CaFeSi2 (Cmcm)

This crystal was built from CaFeGe2 (Cmcm; itself a constructed crystal) by replacing Ge by Si.

How was it computed?
r2SCAN: meta-GGA DFT (VASP), gave the structure
PBEsol: plane-wave DFT (VASP), relaxed for itself
PET-OMat-S: machine-learned potential, relaxed for itself

Computing times, on virtual CPUs of a shared Intel Xeon server
Method | k-points | One run
r2SCAN (VASP) | 9×9×9 | not given
PBEsol (VASP) | 9×9×9 | not given
PET-OMat-S | n/a | under 1 s on 1 CPU
PBEsol+DMFT (w2dynamics) | 10×8×8 | 9.8 min on 8 CPUs
One run is the wall time to compute the 8-atom cell from scratch, at fixed geometry with those k-points, plus any analysis of its bands, orbitals and charges, which differs between methods. DMFT's k-points and times are for primitive cells, which can have fewer atoms, and one run covers its bands and all the iterations of its loop.

A machine-learned potential finds that this structure, once disturbed, distorts and gains at least 97 meV per atom. r2SCAN tends to overstate a metal's moments. The density of states is a broadened average over interpolated bands, and can be 20% or more from the value at the Fermi level itself. Bulk CaFeSi2 was computed with one antiparallel order, which can lower its symmetry. At its relaxed geometry under PBEsol, the parallel order ends within 15 meV per magnetic atom, so the true order is left open. That test may not hold for r2SCAN, which finds much larger moments.

Where are the atoms?
data_CaFeSi2
_symmetry_space_group_name_H-M 'Cmcm'
_symmetry_Int_Tables_number 63
_cell_length_a 4.231
_cell_length_b 17.01
_cell_length_c 3.92
_cell_angle_alpha 90
_cell_angle_beta 90
_cell_angle_gamma 90
loop_
_atom_site_label
_atom_site_fract_x
_atom_site_fract_y
_atom_site_fract_z
Ca1 0 0.1043 0.75
Fe1 0 0.6787 0.25
Si1 0 0.541 0.25
Si2 0 0.2467 0.25

What is known of its stability?
At 0 K, PET-OMat-S finds it unstable, with imaginary vibration at the zone centre (down to 175i cm⁻¹).

What does the calculation predict?
Property | Method and value
Formation energy (eV/atom) | r2SCAN gives −0.311, PBEsol gives −0.435, PET-OMat-S gives −0.370
Volume per atom (Å³) | r2SCAN gives 17.63, PBEsol gives 16.65, PET-OMat-S gives 17.14
Density of states at E_F (states/eV per atom) | r2SCAN gives 0.51, PBEsol gives 0.76

It has no band gap in r2SCAN, and the states at the Fermi level are mainly Fe d. Dynamical mean-field theory (PBEsol+DMFT in w2dynamics; U = 6.6 eV and J = 0.82 eV on Fe d) describes the paramagnet at 600 K. Such results depend on U and J. The paramagnet is a Fermi liquid. It has a mass enhancement of 1.7 and unscreened d moments of up to 0.8 μB.